Relaxed surfaces of Rb3Au7 (Cmmm)

Miller indices refer to the conventional cell with roughly a = 5.6 Å, b = 13.3 Å, c = 7.3 Å. A slab's termination, or an adsorbate's site, needn't be the most stable one. Unless it was free, the lattice is the bulk crystal's, which may come from another functional.

A (110) slab (42 Au and 18 Rb atoms), relaxed in r2SCAN:
60
Lattice="7.2888 0 0 0 14.5744 0 0 0 31.4681" pbc="T T F"
Rb 2.367 0 7.9
Au 6.033 0 8.075
Rb 6.95 3.662 8.721
Rb 6.95 10.912 8.721
Au 4.496 5.911 10.114
Au 4.496 8.664 10.114
Au 4.568 1.419 10.153
Au 4.568 13.156 10.153
Au 3.137 3.65 10.388
Au 3.137 10.924 10.388
Au 6.745 7.287 10.642
Au 6.81 0 10.744
Au 1.848 1.426 11.041
Au 1.788 5.864 10.977
Au 1.788 8.71 10.977
Au 1.848 13.149 11.041
Rb 6.309 3.677 12.296
Rb 6.309 10.898 12.296
Au 0.725 7.287 13.122
Au 0.735 0 13.19
Rb 4.29 0 13.233
Rb 4.265 7.287 13.154
Rb 2.304 3.649 13.904
Rb 2.304 10.925 13.904
Au 6.769 5.846 15.144
Au 6.769 8.729 15.144
Au 6.787 1.438 15.215
Au 6.787 13.136 15.215
Au 5.426 3.644 15.734
Au 1.764 7.287 15.717
Au 5.426 10.931 15.734
Au 1.8 0 15.751
Au 4.084 1.442 16.324
Au 4.065 5.849 16.253
Au 4.065 8.726 16.253
Au 4.084 13.133 16.324
Rb 1.259 3.638 17.564
Rb 1.259 10.936 17.564
Rb 6.563 7.287 18.235
Au 2.838 0 18.346
Rb 6.587 0 18.315
Au 2.829 7.287 18.278
Rb 4.544 3.61 19.172
Rb 4.544 10.964 19.172
Au 1.716 5.862 20.427
Au 1.716 8.713 20.427
Au 1.776 1.423 20.491
Au 1.776 13.151 20.491
Au 4.042 7.287 20.724
Au 4.108 0 20.826
Au 0.427 3.637 21.08
Au 0.427 10.938 21.08
Au 6.285 5.869 21.315
Au 6.285 8.706 21.315
Au 6.357 1.376 21.354
Au 6.357 13.198 21.354
Rb 3.903 3.625 22.747
Rb 3.903 10.95 22.747
Au 4.82 7.287 23.393
Rb 1.197 7.287 23.569

A (110) slab (21 Au and 9 Rb atoms), relaxed in r2SCAN with the first 13 atoms held:
30
Lattice="7.2872 0 0 0 7.2888 0 0 0 30.6209" pbc="T T F"
Rb 3.644 6.367 12.292
Au 0 0.697 13.139
Rb 0 4.341 13.139
Rb 3.644 2.315 13.987
Au 1.429 6.765 15.174
Au 5.859 6.765 15.174
Au 0 1.782 15.734
Au 3.644 5.426 15.734
Au 1.429 4.088 16.294
Au 5.859 4.088 16.294
Rb 3.644 1.248 17.482
Au 0 2.867 18.329
Rb 0 6.511 18.329
Rb 0 2.318 7.889
Au 0 6.017 8.009
Rb 3.644 6.779 8.557
Au 1.414 4.569 10.092
Au 5.873 4.569 10.092
Au 3.644 3.147 10.34
Au 0 6.819 10.677
Au 1.433 1.857 11.031
Au 5.855 1.857 11.031
Rb 3.644 4.532 19.163
Au 1.415 1.743 20.453
Au 5.872 1.743 20.453
Au 0 4.075 20.836
Au 3.644 0.399 20.999
Au 1.386 6.327 21.335
Au 5.901 6.327 21.335
Rb 3.644 3.68 22.646

A (201) slab (56 Au and 24 Rb atoms), relaxed in r2SCAN:
80
Lattice="10.3068 0 0 3.0653 20.3844 0 0 0 26.3954" pbc="T T F"
Rb 0.188 0.158 7.892
Au 5.947 3.18 8.61
Au 4.178 5.286 8.627
Au 7.284 13.487 8.649
Au 5.489 15.556 8.627
Rb 7.35 10.036 8.901
Rb 11.107 5.988 8.958
Rb 12.338 15.772 8.977
Rb 8.852 20.106 9.098
Au 3.344 2.792 9.176
Au 4.676 13.035 9.153
Au 8.432 2.858 9.355
Au 4.123 7.776 9.385
Au 9.729 13.03 9.415
Au 5.56 18.061 9.378
Au 4.034 10.533 9.927
Au 2.151 12.549 9.947
Au 2.608 0.393 10.124
Au 0.821 2.577 10.083
Rb 6.893 5.852 10.493
Rb 8.253 16.055 10.544
Au 9.092 0.84 11.114
Au 2.173 8.789 11.081
Au 10.489 10.979 11.105
Au 3.693 19.035 11.154
Au 11.439 18.753 11.7
Au 9.962 8.501 11.775
Au 4.873 8.747 11.847
Rb 5.583 1.994 11.92
Rb 2.78 5.179 11.901
Rb 6.998 12.15 11.888
Au 10.813 13.667 11.868
Rb 4.269 15.39 11.885
Au 9.333 3.464 11.951
Au 6.333 18.86 11.968
Au 7.488 8.411 12.648
Au 10.942 16.334 12.606
Au 9.431 6.112 12.722
Au 8.998 18.589 12.668
Rb 3.038 11.506 13.112
Rb 1.564 1.329 13.284
Au 7.421 4.424 13.747
Au 5.478 6.723 13.674
Au 8.977 14.63 13.727
Au 7.032 16.885 13.789
Au 5.577 9.371 14.444
Au 11.642 14.359 14.427
Rb 7.912 0.685 14.508
Au 10.036 4.087 14.549
Rb 1.823 7.656 14.494
Rb 9.327 10.841 14.476
Rb 3.399 17.83 14.51
Au 7.162 19.552 14.528
Au 4.948 4.334 14.62
Au 6.536 14.466 14.696
Au 3.975 14.184 15.242
Au 4.42 1.856 15.291
Au 2.43 4.046 15.314
Au 5.817 11.995 15.282
Rb 8.016 6.983 15.902
Rb 9.722 17.164 15.852
Au 3.782 10.258 16.313
Au 1.994 12.442 16.272
Au 2.451 0.286 16.448
Au 0.569 2.302 16.468
Au 10.786 5.059 17.01
Au 6.478 9.977 17.04
Au 12.415 15.158 17.018
Au 8.245 20.189 16.981
Au 11.566 10.043 17.219
Au 13.298 20.184 17.242
Rb 9.123 13.114 17.297
Rb 3.802 6.847 17.438
Rb 5.636 17.448 17.418
Rb 7.559 2.799 17.494
Au 10.691 19.732 17.747
Au 10.731 7.549 17.769
Au 8.963 9.655 17.785
Au 12.486 17.663 17.769
Rb 4.415 12.677 18.504

A (010) slab (28 Au and 12 Rb atoms), relaxed in r2SCAN:
40
Lattice="5.625 0 0 0 14.5744 0 0 0 29.3486" pbc="T T F"
Au 1.329 0 8.057
Au 4.296 0 8.057
Rb 0 3.419 8.659
Rb 0 11.156 8.659
Au 2.812 1.441 9.882
Au 2.812 5.953 9.869
Au 2.812 8.622 9.869
Au 2.812 13.133 9.882
Rb 0 0 11.293
Au 2.812 3.687 11.281
Rb 0 7.287 11.286
Au 2.812 10.887 11.281
Au 2.812 1.447 12.731
Au 2.812 13.128 12.731
Au 2.812 5.789 12.883
Au 2.812 8.785 12.883
Rb 0 3.626 13.454
Rb 0 10.949 13.454
Au 1.399 0 14.613
Au 4.226 0 14.613
Au 1.414 7.287 14.736
Au 4.211 7.287 14.736
Rb 2.812 3.661 15.895
Rb 2.812 10.913 15.895
Au 0 1.498 16.466
Au 0 13.076 16.466
Au 0 5.84 16.618
Au 0 8.734 16.618
Rb 2.812 0 18.063
Au 0 3.6 18.067
Rb 2.812 7.287 18.056
Au 0 10.975 18.067
Au 0 1.334 19.48
Au 0 5.846 19.466
Au 0 8.728 19.466
Au 0 13.24 19.48
Rb 2.812 3.868 20.69
Rb 2.812 10.706 20.69
Au 1.484 7.287 21.291
Au 4.141 7.287 21.291

A (111) slab (42 Au and 18 Rb atoms), relaxed in r2SCAN:
60
Lattice="9.2056 0 0 -3.4371 14.1666 0 0 0 28.5813" pbc="T T F"
Au 8.537 2.497 8.469
Rb 1.263 5.367 8.512
Au 6.797 9.257 8.487
Rb -0.481 12.29 8.495
Au 5.254 11.341 8.585
Au 6.868 6.607 9.276
Au 5.047 13.93 9.27
Rb 5.551 1.552 9.717
Rb 3.85 8.432 9.808
Au -0.345 8.32 9.866
Au 1.237 1.424 9.983
Au 4.958 5.094 10.237
Au 3.192 12.154 10.152
Au 2.913 3.265 10.913
Au 1.22 10.248 10.885
Rb -0.588 4.164 11.538
Rb -2.23 11.166 11.548
Au 2.914 0.407 11.721
Au 1.215 7.536 11.848
Au 1.427 12.695 12.154
Au 3.131 5.607 12.303
Au 5.104 3.745 12.647
Au 3.4 10.831 12.618
Rb 6.881 7.125 12.75
Rb 5.152 14.161 12.762
Au 5.19 1.011 13.332
Au 3.47 8.077 13.47
Au -0.213 13.401 14.234
Rb 2.331 2.799 14.291
Au 6.934 2.799 14.291
Au 1.439 6.364 14.348
Rb 0.613 9.882 14.291
Au 5.216 9.882 14.291
Au -2.244 11.688 15.111
Au -0.527 4.587 15.249
Rb 5.279 5.604 15.819
Rb 3.55 12.64 15.831
Au -0.441 1.853 15.934
Au 7.031 8.934 15.963
Au -1.906 14.158 16.278
Au -0.201 7.07 16.427
Au 0.01 12.229 16.733
Au 1.748 5.191 16.861
Rb 5.251 1.434 17.043
Rb 3.456 8.599 17.034
Au 1.75 2.333 17.668
Au 0.005 9.516 17.696
Au 8.911 0.504 18.345
Au 7.24 7.611 18.429
Au 3.426 4.174 18.598
Au 1.571 11.445 18.715
Rb -2.624 11.333 18.773
Rb -0.888 4.046 18.865
Au 5.385 5.835 19.311
Au 3.564 13.158 19.305
Au 5.177 8.423 19.996
Rb 3.4 0.232 20.069
Au 5.331 3.101 20.112
Rb 1.707 7.475 20.086
Au 3.635 10.508 20.094
